Relaxed structures from a DFT study of Sb substituting for Si at the Σ5 (310)[001] symmetric tilt grain boundary in fluorite NiSi2

They can include metastable forms and reference structures, such as a clean host or a free molecule. Learned potentials proposed many of the starting structures, and made any amorphous part.

A periodic cell (56 Ni, 1 Sb and 111 Si atoms), relaxed in r2SCAN with the first 26 atoms held:
168
Lattice="5.3861 8.5162 0 -5.3861 8.5162 0 0 0 24.5604" pbc="T T T"
Ni -2.555 5.174 0.981
Ni 2.831 5.174 0.981
Si -3.897 9 1.099
Si 1.489 9.001 1.099
Si -1.43 9.138 1.162
Si 3.956 9.138 1.162
Ni 0.074 2.162 1.95
Ni 0.074 10.678 1.95
Ni -0.148 6.167 22.592
Ni -0.148 14.683 22.592
Si -3.992 10.443 22.722
Si 1.394 10.443 22.722
Si -1.388 10.543 22.737
Si 3.998 10.544 22.737
Si -1.474 4.523 23.595
Si -1.474 13.039 23.595
Si 1.407 4.787 23.678
Ni -2.56 8.873 23.684
Ni 2.826 8.874 23.684
Si 1.407 13.303 23.678
Ni -4.142 7.049 24.383
Si -1.248 7.027 24.362
Ni 1.244 7.049 24.383
Si 4.138 7.027 24.362
Si 0.133 2.947 24.469
Si 0.133 11.463 24.469
Si -3.948 6.645 2.029
Si 1.439 6.647 2.024
Si -1.294 6.661 2.132
Si 4.096 6.655 2.135
Si -1.291 3.987 2.627
Si 1.474 3.997 2.627
Si -1.284 12.506 2.62
Si 1.467 12.507 2.631
Ni -2.599 8.307 3.021
Ni 2.79 8.304 3.014
Ni 0.09 5.717 3.636
Ni 0.091 14.227 3.647
Si -3.968 10.004 3.664
Si -1.233 10.01 3.714
Si 1.417 10.002 3.676
Si 4.142 10.012 3.713
Ni -2.593 11.722 4.482
Ni 2.767 11.707 4.486
Si -3.978 7.407 4.579
Si -1.235 7.423 4.618
Si 1.421 7.404 4.572
Si 4.153 7.425 4.617
Si -1.293 4.874 5.279
Si 1.441 4.873 5.3
Si -1.258 13.382 5.321
Si 1.438 13.377 5.311
Ni 0.1 0.607 5.428
Ni 0.12 9.118 5.422
Si -3.915 10.802 6.115
Si -1.289 2.301 6.2
Ni -2.627 6.543 6.25
Si -1.253 10.817 6.198
Si 1.471 10.819 6.21
Ni 2.781 6.553 6.252
Ni 0.027 4.045 6.928
Ni 0.103 12.522 6.991
Si -3.95 8.249 7.114
Si -1.225 8.211 7.085
Si 1.433 8.263 7.114
Si 4.14 8.255 7.111
Si -1.279 5.678 7.916
Si 1.42 5.761 7.897
Ni -2.486 9.854 7.923
Ni 2.806 9.919 7.945
Si -1.242 14.192 7.909
Si 1.418 14.193 7.915
Sb 1.454 3.13 8.707
Si 1.45 11.648 8.708
Si -1.313 3.13 8.761
Ni 0.051 7.376 8.788
Si -1.121 11.65 8.753
Ni 0.056 15.889 8.78
Ni -2.616 4.806 9.581
Ni 2.864 4.865 9.622
Si 1.43 9.05 9.633
Si -3.944 8.976 9.668
Si -1.272 9.108 9.848
Si 4.073 9.101 9.841
Si -1.364 6.559 10.447
Ni 0.215 10.835 10.4
Ni 0.136 2.272 10.472
Si -3.998 6.462 10.483
Si 1.392 6.475 10.481
Si 4.048 6.597 10.48
Si -1.42 3.742 11.441
Ni 2.584 8.094 11.441
Si -1.377 12.256 11.432
Si 1.485 12.528 11.372
Si 1.505 4.038 11.46
Ni -2.781 8.075 11.455
Ni -1.413 10.038 12.074
Ni 3.925 10.038 12.106
Si -3.869 10.052 12.083
Si 1.487 10.056 12.081
Si -0.143 5.578 12.234
Si -0.111 14.09 12.246
Si -1.476 8.048 13.427
Si 3.899 8.052 13.425
Ni -2.78 11.893 13.368
Ni 2.567 11.906 13.352
Si -3.962 7.912 13.471
Si 1.42 7.912 13.466
Ni -0.067 6.363 14.269
Si -1.404 10.363 14.335
Si 3.96 10.381 14.339
Ni -0.068 14.886 14.274
Si -4.112 10.36 14.424
Si 1.266 10.363 14.424
Si -1.455 4.531 14.962
Si 1.298 4.535 14.958
Si -1.446 13.049 14.972
Si 1.289 13.055 14.96
Ni -2.777 8.727 15.328
Ni 2.6 8.731 15.328
Ni -0.08 2.804 15.957
Si -4.131 7.022 16.024
Si -1.415 7.022 15.995
Si 1.252 7.022 16.023
Si 3.966 7.029 15.994
Ni -0.08 11.321 15.967
Ni -2.772 5.317 16.812
Ni 2.614 5.321 16.813
Si -4.142 9.608 16.922
Si -1.405 9.625 16.888
Si 1.242 9.608 16.928
Si 3.981 9.626 16.883
Si -1.433 3.647 17.62
Si 1.279 3.644 17.62
Si -1.435 12.165 17.621
Si 1.281 12.159 17.624
Ni -0.1 7.902 17.732
Ni -0.098 16.42 17.729
Si -1.454 6.205 18.511
Si 1.275 6.209 18.506
Si -1.453 14.723 18.51
Si 1.275 14.724 18.505
Ni -2.761 10.48 18.562
Ni 2.629 10.478 18.563
Ni -0.079 4.502 19.286
Ni -0.079 13.018 19.286
Si -4.12 8.771 19.4
Si -1.426 8.773 19.408
Si 1.267 8.77 19.4
Si 3.963 8.772 19.408
Si -1.398 2.83 20.206
Si 1.265 2.84 20.203
Ni -2.805 7.087 20.218
Ni 2.583 7.087 20.218
Si -1.399 11.346 20.205
Si 1.267 11.355 20.203
Si -1.444 5.366 20.975
Si 1.251 5.357 21.001
Si -1.444 13.882 20.975
Si 1.25 13.873 21.002
Ni -0.04 1.13 21.061
Ni -0.04 9.646 21.059
Ni -2.773 12.221 21.843
Ni 2.613 12.221 21.843
Si -1.415 7.946 21.883
Si 3.971 7.946 21.883
Si -4.078 7.91 22.09
Si 1.308 7.91 22.09

A periodic cell (56 Ni, 1 Sb and 111 Si atoms), relaxed in r2SCAN with the first 26 atoms held:
168
Lattice="5.3861 8.5162 0 -5.3861 8.5162 0 0 0 24.5604" pbc="T T T"
Ni -2.555 5.174 0.981
Ni 2.831 5.174 0.981
Si -3.897 9 1.099
Si 1.489 9.001 1.099
Si -1.43 9.138 1.162
Si 3.956 9.138 1.162
Ni 0.074 2.162 1.95
Ni 0.074 10.678 1.95
Ni -0.148 6.167 22.592
Ni -0.148 14.683 22.592
Si -3.992 10.443 22.722
Si 1.394 10.443 22.722
Si -1.388 10.543 22.737
Si 3.998 10.544 22.737
Si -1.474 4.523 23.595
Si -1.474 13.039 23.595
Si 1.407 4.787 23.678
Ni -2.56 8.873 23.684
Ni 2.826 8.874 23.684
Si 1.407 13.303 23.678
Ni -4.142 7.049 24.383
Si -1.248 7.027 24.362
Ni 1.244 7.049 24.383
Si 4.138 7.027 24.362
Si 0.133 2.947 24.469
Si 0.133 11.463 24.469
Si -3.941 6.649 2.027
Si 1.447 6.65 2.027
Si -1.281 6.654 2.135
Si 4.101 6.655 2.137
Si -1.28 3.991 2.626
Si 1.483 3.992 2.631
Si -1.279 12.507 2.624
Si 1.481 12.508 2.632
Ni -2.589 8.308 3.014
Ni 2.796 8.306 3.022
Ni 0.111 5.713 3.646
Ni 0.104 14.228 3.643
Si -3.953 10.016 3.675
Si -1.226 10.009 3.714
Si 1.43 10.012 3.679
Si 4.159 10.01 3.712
Ni -2.583 11.719 4.491
Ni 2.798 11.717 4.492
Si -3.952 7.404 4.574
Si -1.213 7.429 4.608
Si 1.435 7.403 4.586
Si 4.172 7.425 4.618
Si -1.238 4.863 5.307
Si 1.469 4.869 5.312
Si -1.24 13.382 5.317
Si 1.462 13.385 5.307
Ni 0.132 0.61 5.415
Ni 0.126 9.126 5.428
Si -1.245 2.303 6.186
Ni -2.581 6.545 6.24
Si -3.888 10.816 6.194
Si -1.239 10.831 6.191
Si 1.487 10.826 6.197
Ni 2.81 6.548 6.27
Ni 0.125 3.993 6.974
Ni 0.119 12.53 6.987
Si -1.221 8.243 7.098
Si -3.909 8.263 7.084
Si 1.463 8.251 7.095
Si 4.17 8.265 7.098
Si -1.211 5.666 7.877
Si 1.451 5.658 7.903
Ni -2.532 9.935 7.905
Ni 2.831 9.944 7.908
Si -1.214 14.189 7.927
Si 1.45 14.204 7.887
Si 1.483 3.128 8.677
Si -1.224 3.162 8.683
Si -1.178 11.629 8.705
Si 1.491 11.685 8.674
Ni 0.125 15.916 8.747
Ni 0.099 7.346 8.752
Ni -2.551 4.85 9.539
Ni 2.806 4.785 9.556
Si 1.487 9.02 9.574
Si -3.891 9.118 9.609
Si -1.207 9.102 9.748
Si 4.129 9.091 9.751
Ni 0.141 2.334 10.285
Ni 0.263 10.775 10.326
Si -3.855 6.606 10.412
Si 4.084 6.567 10.411
Si 1.44 6.462 10.458
Si -1.313 6.617 10.457
Si 1.39 3.978 11.323
Si 1.596 12.562 11.294
Si -1.347 3.764 11.381
Ni 2.672 8.084 11.376
Ni -2.661 8.284 11.424
Sb -1.319 12.164 11.626
Si 1.762 10.141 11.908
Si -4.239 10.001 12.114
Ni 4.112 10.002 12.085
Si -0.099 5.605 12.228
Si 0.126 14.269 12.161
Ni -0.344 9.566 12.619
Ni 2.626 11.891 13.299
Si 1.27 7.925 13.351
Si 3.824 8.014 13.389
Ni -3.001 11.876 13.407
Si -3.964 7.943 13.461
Si -1.541 7.898 13.499
Ni -0.083 14.888 14.241
Ni -0.115 6.278 14.3
Si 1.129 10.402 14.286
Si 3.936 10.364 14.324
Si -1.515 10.398 14.364
Si -4.159 10.312 14.468
Si 1.268 13.031 14.921
Si -1.482 4.476 14.971
Si 1.212 4.508 15.032
Si -1.522 13.05 14.954
Ni 2.507 8.746 15.233
Ni -2.801 8.716 15.354
Ni -0.13 2.745 15.997
Si -4.17 7.005 16.019
Si -1.437 7.014 16.008
Si 1.213 7.026 15.992
Si 3.913 7.046 15.95
Ni -0.119 11.351 15.96
Ni -2.795 5.303 16.794
Ni 2.583 5.334 16.811
Si -4.174 9.584 16.948
Si -1.416 9.637 16.879
Si 1.204 9.624 16.872
Si 3.902 9.585 16.855
Si -1.469 3.633 17.631
Si 1.253 3.637 17.614
Si -1.457 12.179 17.629
Si 1.246 12.156 17.62
Ni -0.114 7.907 17.72
Ni -0.152 16.401 17.712
Si -1.472 6.201 18.498
Si 1.255 6.218 18.507
Si 3.902 6.196 18.515
Ni 2.59 10.465 18.549
Si 1.246 14.716 18.492
Ni -2.773 10.482 18.558
Ni -0.095 4.502 19.279
Ni -0.096 13.016 19.297
Si -4.148 8.765 19.383
Si -1.435 8.774 19.405
Si 1.245 8.764 19.393
Si 3.936 8.769 19.401
Si -1.417 2.822 20.192
Si 1.254 2.84 20.204
Ni -2.821 7.087 20.199
Ni 2.566 7.087 20.225
Si -1.411 11.34 20.206
Si 1.25 11.351 20.202
Si -1.453 5.369 20.972
Si 1.24 5.352 20.999
Si -1.454 13.884 20.98
Si 1.241 13.872 20.998
Ni -0.051 1.129 21.053
Ni -0.049 9.641 21.064
Ni -2.779 12.22 21.844
Ni 2.609 12.22 21.837
Si -1.426 7.941 21.877
Si 3.964 7.944 21.882
Si -4.084 7.911 22.087
Si 1.302 7.912 22.092

A slab (56 Ni, 1 Sb and 111 Si atoms), relaxed in r2SCAN with the first 26 atoms held:
168
Lattice="5.3861 8.5162 0 -5.3861 8.5162 0 0 0 37.64" pbc="T T F"
Ni -0.23 6.217 18.13
Ni -0.23 14.733 18.13
Si -4.056 10.479 18.212
Si 1.33 10.479 18.212
Si -1.439 10.577 18.234
Si 3.947 10.577 18.234
Si -1.525 4.531 19.101
Si -1.525 13.046 19.101
Si 1.354 4.805 19.171
Ni -2.628 8.946 19.198
Ni 2.758 8.946 19.198
Si 1.354 13.321 19.171
Ni -4.043 7.02 19.839
Si -1.496 6.996 19.829
Ni 1.343 7.019 19.839
Si 3.89 6.996 19.829
Si 0.082 2.97 19.974
Si 0.082 11.487 19.974
Ni -2.606 5.163 21.07
Ni 2.78 5.162 21.07
Si -3.947 8.991 21.174
Si 1.439 8.991 21.174
Si -1.452 9.127 21.224
Si 3.934 9.127 21.224
Ni 0.034 2.175 22.011
Ni 0.034 10.691 22.011
Si 2.498 12.596 6.579
Si 2.549 4.518 6.72
Sb -2.854 10.382 6.998
Si 0.646 11.463 7.474
Si -0.922 3.143 7.579
Ni 0.069 1.087 8.147
Si 0.698 4.843 8.121
Si -0.935 13.241 8.055
Ni -0.354 9.521 8.154
Si 1.48 14.016 8.187
Si 1.275 7.928 8.814
Si 3.845 7.965 8.8
Si -4.036 7.885 8.904
Si -1.581 7.827 8.989
Ni -2.812 12.046 9.027
Ni 2.532 12.115 9.028
Si 1.125 10.4 9.71
Si 3.967 10.427 9.719
Ni -0.146 14.717 9.725
Ni -0.089 6.229 9.776
Si -4.152 10.423 9.872
Si -1.518 10.361 9.865
Si -1.471 4.523 10.578
Si 1.199 4.478 10.592
Si -1.45 12.987 10.586
Si 1.208 13 10.642
Ni 2.561 8.831 10.67
Ni -2.86 8.707 10.804
Si 1.218 7.097 11.41
Si 3.9 7.089 11.367
Ni -0.136 2.792 11.53
Si -4.229 7.024 11.471
Si -1.448 7.022 11.459
Ni -0.135 11.284 11.526
Ni -2.837 5.37 12.348
Ni 2.571 5.384 12.278
Si 1.23 9.623 12.347
Si 3.89 9.64 12.332
Si -4.203 9.609 12.389
Si -1.483 9.609 12.372
Si -1.494 3.668 13.146
Si 1.231 3.681 13.144
Si -1.491 12.188 13.146
Ni -0.122 7.919 13.173
Si 1.223 12.17 13.162
Ni -0.194 16.421 13.164
Si 1.229 6.242 13.993
Si 3.867 6.235 14.011
Si -1.502 6.251 14.015
Ni -2.823 10.507 14.047
Si 1.202 14.768 14.016
Ni 2.571 10.494 14.055
Ni -0.129 4.544 14.799
Ni -0.141 13.051 14.807
Si -4.201 8.796 14.854
Si -1.464 8.802 14.878
Si 1.208 8.798 14.871
Si 3.903 8.791 14.882
Si -1.452 2.858 15.694
Si 1.206 2.865 15.704
Ni -2.865 7.144 15.718
Ni 2.519 7.124 15.727
Si -1.461 11.369 15.706
Si 1.208 11.378 15.703
Ni -0.099 1.148 16.544
Si -1.501 5.414 16.48
Si 1.18 5.404 16.521
Ni -0.096 9.667 16.55
Si -1.503 13.922 16.487
Si 1.182 13.926 16.518
Ni -2.834 12.255 17.337
Ni 2.558 12.259 17.33
Si -1.477 7.994 17.39
Si 3.91 7.992 17.388
Si -4.136 7.941 17.602
Si 1.248 7.937 17.597
Si -4.003 6.657 22.083
Si 1.383 6.657 22.083
Si -1.302 6.674 22.176
Si 4.084 6.674 22.176
Si -1.335 3.992 22.71
Si 1.429 3.996 22.71
Si -1.335 12.508 22.71
Si 1.429 12.513 22.71
Ni -2.645 8.307 23.074
Ni 2.741 8.307 23.074
Ni 0.05 5.702 23.704
Si -4.003 10.02 23.746
Si 1.383 10.02 23.745
Ni 0.05 14.219 23.705
Si -1.295 10.024 23.769
Si 4.091 10.024 23.768
Si -4.013 7.399 24.641
Si 1.373 7.399 24.64
Ni -2.651 11.719 24.561
Ni 2.735 11.719 24.561
Si -1.278 7.412 24.668
Si 4.109 7.413 24.668
Ni 0.055 0.622 25.443
Si 1.382 4.849 25.398
Si -1.289 4.851 25.393
Ni 0.055 9.138 25.442
Si -1.289 13.367 25.393
Si 1.382 13.365 25.398
Si -1.313 2.313 26.279
Si 1.408 2.314 26.28
Ni -2.649 6.515 26.29
Ni 2.738 6.515 26.29
Si -1.313 10.829 26.28
Si 1.408 10.83 26.28
Ni 0.045 3.988 27.087
Si -3.962 8.264 27.103
Si -1.328 8.264 27.104
Si 1.424 8.264 27.103
Si 4.058 8.264 27.104
Ni 0.045 12.504 27.087
Ni -2.642 9.94 27.924
Ni 2.744 9.94 27.924
Si -1.293 5.668 27.983
Si 1.384 5.668 27.982
Si -1.293 14.184 27.982
Si 1.383 14.184 27.983
Ni 0.045 7.409 28.638
Ni 0.045 15.925 28.638
Si -1.333 3.154 28.884
Si 1.426 3.151 28.878
Si -1.333 11.67 28.884
Si 1.426 11.668 28.878
Ni -2.649 4.889 29.619
Ni 2.737 4.888 29.618
Si -3.996 9.031 29.714
Si -1.295 9.033 29.721
Si 1.39 9.032 29.714
Si 4.091 9.033 29.72
Ni 0.049 2.18 30.315
Ni 0.049 10.696 30.316
Si -1.155 6.486 30.468
Si 1.248 6.484 30.468
Si -1.157 15.002 30.468
Si 1.246 15 30.469
Ni -2.648 7.993 31.139
Ni 2.738 7.996 31.139

A slab (56 Ni and 112 Si atoms), relaxed in r2SCAN with the first 26 atoms held:
168
Lattice="5.3861 8.5162 0 -5.3861 8.5162 0 0 0 37.64" pbc="T T F"
Ni -0.23 6.217 18.13
Ni -0.23 14.733 18.13
Si -4.056 10.479 18.212
Si 1.33 10.479 18.212
Si -1.439 10.577 18.234
Si 3.947 10.577 18.234
Si -1.525 4.531 19.101
Si -1.525 13.046 19.101
Si 1.354 4.805 19.171
Ni -2.628 8.946 19.198
Ni 2.758 8.946 19.198
Si 1.354 13.321 19.171
Ni -4.043 7.02 19.839
Si -1.496 6.996 19.829
Ni 1.343 7.019 19.839
Si 3.89 6.996 19.829
Si 0.082 2.97 19.974
Si 0.082 11.487 19.974
Ni -2.606 5.163 21.07
Ni 2.78 5.162 21.07
Si -3.947 8.991 21.174
Si 1.439 8.991 21.174
Si -1.452 9.127 21.224
Si 3.934 9.127 21.224
Ni 0.034 2.175 22.011
Ni 0.034 10.691 22.011
Si 2.509 12.567 6.578
Si 2.545 4.257 6.756
Si -2.892 10.439 7.426
Si 0.642 11.434 7.457
Si -0.895 3.117 7.567
Si -0.95 13.198 8.046
Ni 0.133 1.075 8.133
Si 0.723 4.812 8.117
Ni -0.391 9.51 8.15
Si 1.466 13.976 8.168
Si 1.279 7.933 8.818
Si 3.856 7.968 8.799
Si -4.017 7.857 8.879
Si -1.587 7.806 8.975
Ni 2.541 12.081 9.02
Ni -2.805 12.077 9.121
Si 1.115 10.384 9.701
Si 3.993 10.409 9.708
Ni -0.142 14.705 9.703
Ni -0.08 6.225 9.762
Si -4.146 10.426 9.878
Si -1.518 10.359 9.865
Si -1.469 4.516 10.564
Si 1.194 4.498 10.63
Si -1.435 13.008 10.627
Si 1.218 12.989 10.629
Ni 2.569 8.826 10.669
Ni -2.858 8.698 10.794
Si -1.442 7.017 11.446
Si 1.221 7.093 11.405
Si 3.909 7.083 11.36
Ni -0.133 2.79 11.534
Si -4.229 7.016 11.454
Ni -0.127 11.279 11.528
Ni -2.834 5.367 12.338
Ni 2.575 5.403 12.313
Si 1.237 9.62 12.344
Si 3.892 9.64 12.332
Si -4.196 9.606 12.381
Si -1.483 9.605 12.362
Si -1.494 3.666 13.146
Si 1.236 3.683 13.146
Si -1.487 12.188 13.147
Ni -0.122 7.917 13.165
Si 1.23 12.167 13.163
Ni -0.186 16.42 13.155
Si -1.501 6.247 14.01
Si 1.228 6.249 14.007
Si 3.873 6.245 14.027
Ni -2.82 10.505 14.041
Si 1.207 14.766 14.009
Ni 2.573 10.49 14.059
Ni -0.129 4.542 14.799
Ni -0.137 13.05 14.807
Si -4.197 8.795 14.851
Si -1.461 8.8 14.874
Si 1.207 8.796 14.869
Si 3.908 8.788 14.88
Si -1.45 2.857 15.696
Si 1.208 2.862 15.701
Ni -2.862 7.142 15.716
Ni 2.52 7.13 15.738
Si -1.459 11.368 15.704
Si 1.21 11.376 15.703
Ni -0.096 1.146 16.543
Si -1.5 5.413 16.48
Si 1.181 5.404 16.522
Ni -0.096 9.666 16.55
Si -1.502 13.921 16.487
Si 1.184 13.926 16.518
Ni -2.833 12.253 17.335
Ni 2.559 12.258 17.33
Si -1.477 7.993 17.389
Si 3.911 7.995 17.392
Si -4.135 7.94 17.601
Si 1.249 7.939 17.602
Si -4.003 6.656 22.083
Si 1.383 6.657 22.082
Si -1.302 6.674 22.176
Si 4.084 6.674 22.176
Si -1.336 3.991 22.71
Si 1.429 3.996 22.71
Si -1.335 12.507 22.71
Si 1.429 12.512 22.71
Ni -2.645 8.306 23.074
Ni 2.742 8.306 23.074
Ni 0.05 5.702 23.704
Si -4.003 10.02 23.746
Si 1.383 10.019 23.745
Ni 0.05 14.218 23.705
Si -1.295 10.024 23.768
Si 4.091 10.023 23.768
Si -4.013 7.398 24.641
Si 1.373 7.398 24.64
Ni -2.651 11.718 24.561
Ni 2.735 11.718 24.56
Si -1.278 7.411 24.668
Si 4.108 7.412 24.669
Ni 0.054 0.621 25.443
Si 1.382 4.848 25.398
Si -1.29 4.85 25.392
Ni 0.055 9.137 25.442
Si -1.289 13.366 25.393
Si 1.382 13.364 25.398
Si -1.313 2.312 26.28
Si 1.408 2.313 26.28
Ni -2.649 6.514 26.29
Ni 2.737 6.514 26.29
Si -1.313 10.828 26.28
Si 1.408 10.829 26.28
Ni 0.044 3.987 27.087
Si -3.962 8.263 27.103
Si -1.328 8.263 27.104
Si 1.423 8.263 27.103
Si 4.058 8.263 27.104
Ni 0.044 12.502 27.087
Ni -2.642 9.938 27.924
Ni 2.743 9.939 27.924
Si -1.293 5.667 27.983
Si 1.383 5.666 27.982
Si -1.293 14.183 27.983
Si 1.383 14.182 27.983
Ni 0.045 7.407 28.638
Ni 0.045 15.923 28.638
Si -1.333 3.153 28.884
Si 1.426 3.15 28.878
Si -1.333 11.669 28.885
Si 1.426 11.666 28.879
Ni -2.649 4.887 29.619
Ni 2.737 4.887 29.619
Si -3.996 9.03 29.715
Si -1.296 9.031 29.721
Si 1.39 9.03 29.715
Si 4.09 9.032 29.721
Ni 0.049 2.179 30.316
Ni 0.049 10.695 30.316
Si -1.156 6.485 30.468
Si 1.247 6.483 30.468
Si -1.157 15.001 30.468
Si 1.246 14.999 30.469
Ni -2.648 7.993 31.139
Ni 2.738 7.994 31.14

A slab (56 Ni, 1 Sb and 111 Si atoms), relaxed in r2SCAN with the first 26 atoms held:
168
Lattice="5.3861 8.5162 0 -5.3861 8.5162 0 0 0 37.64" pbc="T T F"
Ni -0.23 6.217 18.13
Ni -0.23 14.733 18.13
Si -4.056 10.479 18.212
Si 1.33 10.479 18.212
Si -1.439 10.577 18.234
Si 3.947 10.577 18.234
Si -1.525 4.531 19.101
Si -1.525 13.046 19.101
Si 1.354 4.805 19.171
Ni -2.628 8.946 19.198
Ni 2.758 8.946 19.198
Si 1.354 13.321 19.171
Ni -4.043 7.02 19.839
Si -1.496 6.996 19.829
Ni 1.343 7.019 19.839
Si 3.89 6.996 19.829
Si 0.082 2.97 19.974
Si 0.082 11.487 19.974
Ni -2.606 5.163 21.07
Ni 2.78 5.162 21.07
Si -3.947 8.991 21.174
Si 1.439 8.991 21.174
Si -1.452 9.127 21.224
Si 3.934 9.127 21.224
Ni 0.034 2.175 22.011
Ni 0.034 10.691 22.011
Si 2.579 12.656 6.505
Si 1.398 2.57 7.264
Si -1.533 10.998 7.288
Si 0.97 11.229 7.398
Sb -1.248 13.675 7.457
Si -0.979 3.19 7.699
Si 0.784 4.826 8.041
Si 1.375 13.95 8.15
Ni -0.058 1.053 8.206
Ni -0.124 9.479 8.228
Si -4.023 7.84 8.765
Si -1.561 7.837 8.913
Si 1.383 7.888 8.899
Si 3.825 7.923 8.882
Ni -2.771 12.098 9.037
Ni 2.493 12.127 9.036
Ni -0.059 6.219 9.742
Si -4.134 10.436 9.822
Si -1.474 10.363 9.82
Si 1.222 10.388 9.815
Si 3.904 10.411 9.79
Ni -0.179 14.683 9.778
Si -1.456 4.537 10.55
Si 1.219 4.49 10.595
Si 1.179 13.009 10.644
Ni -2.86 8.723 10.708
Si -1.471 12.996 10.655
Ni 2.581 8.806 10.773
Si -4.218 7.038 11.437
Si -1.446 7.034 11.401
Si 1.21 7.075 11.425
Si 3.907 7.067 11.433
Ni -0.117 2.796 11.491
Ni -0.142 11.271 11.515
Ni -2.832 5.385 12.319
Ni 2.55 5.386 12.329
Si -1.497 9.598 12.344
Si -4.181 9.604 12.355
Si 1.214 9.617 12.385
Si 3.929 9.644 12.368
Si -1.484 3.677 13.123
Si 1.226 3.671 13.148
Si -1.496 12.181 13.146
Si 1.227 12.178 13.148
Ni -0.151 7.902 13.159
Ni -0.153 16.419 13.174
Si -1.51 6.24 14.015
Si 1.21 6.243 14.014
Si 3.878 6.245 14.021
Ni -2.824 10.492 14.035
Si 1.218 14.761 14.014
Ni 2.579 10.51 14.052
Ni -0.138 4.53 14.8
Ni -0.136 13.047 14.797
Si -4.186 8.791 14.865
Si -1.468 8.794 14.877
Si 1.202 8.798 14.857
Si 3.915 8.795 14.883
Si -1.458 2.857 15.707
Si 1.21 2.857 15.699
Ni -2.86 7.133 15.727
Ni 2.521 7.134 15.724
Si -1.462 11.366 15.698
Si 1.215 11.38 15.707
Ni -0.097 1.146 16.546
Si -1.499 5.405 16.484
Si 1.179 5.405 16.519
Ni -0.095 9.665 16.542
Si -1.499 13.922 16.483
Si 1.179 13.92 16.519
Ni -2.832 12.255 17.331
Ni 2.555 12.259 17.34
Si -1.474 7.994 17.39
Si 3.909 7.992 17.393
Si -4.134 7.937 17.602
Si 1.249 7.939 17.603
Si -4.003 6.657 22.082
Si 1.383 6.657 22.083
Si -1.302 6.675 22.176
Si 4.083 6.675 22.176
Si -1.335 3.992 22.71
Si 1.429 3.997 22.71
Si -1.335 12.508 22.71
Si 1.429 12.513 22.709
Ni -2.645 8.308 23.073
Ni 2.74 8.307 23.074
Ni 0.05 5.703 23.704
Si -4.002 10.021 23.745
Si 1.383 10.021 23.745
Ni 0.05 14.22 23.704
Si -1.296 10.026 23.768
Si 4.09 10.025 23.768
Si -4.013 7.4 24.64
Si 1.373 7.4 24.64
Ni -2.651 11.72 24.56
Ni 2.735 11.72 24.559
Si -1.278 7.413 24.668
Si 4.108 7.413 24.668
Ni 0.055 0.624 25.442
Si -1.29 4.852 25.392
Si 1.382 4.85 25.398
Ni 0.054 9.139 25.442
Si -1.289 13.369 25.392
Si 1.382 13.366 25.397
Si -1.313 2.314 26.279
Si 1.408 2.315 26.28
Ni -2.649 6.516 26.289
Ni 2.737 6.517 26.29
Si -1.313 10.83 26.279
Si 1.408 10.831 26.279
Ni 0.044 3.989 27.086
Si -3.963 8.265 27.103
Si -1.329 8.265 27.103
Si 1.424 8.265 27.102
Si 4.058 8.266 27.103
Ni 0.044 12.505 27.086
Ni -2.643 9.941 27.924
Ni 2.743 9.941 27.923
Si -1.293 5.669 27.982
Si 1.383 5.669 27.982
Si -1.293 14.185 27.982
Si 1.383 14.185 27.982
Ni 0.045 7.41 28.637
Ni 0.045 15.926 28.638
Si -1.333 3.155 28.884
Si 1.426 3.153 28.878
Si -1.333 11.671 28.884
Si 1.426 11.669 28.878
Ni -2.649 4.89 29.619
Ni 2.737 4.89 29.618
Si -3.996 9.032 29.714
Si -1.296 9.034 29.72
Si 1.39 9.033 29.713
Si 4.09 9.035 29.72
Ni 0.049 2.181 30.315
Ni 0.049 10.697 30.315
Si -1.156 6.487 30.467
Si 1.248 6.486 30.468
Si -1.157 15.004 30.467
Si 1.246 15.001 30.468
Ni -2.648 7.995 31.139
Ni 2.738 7.997 31.139
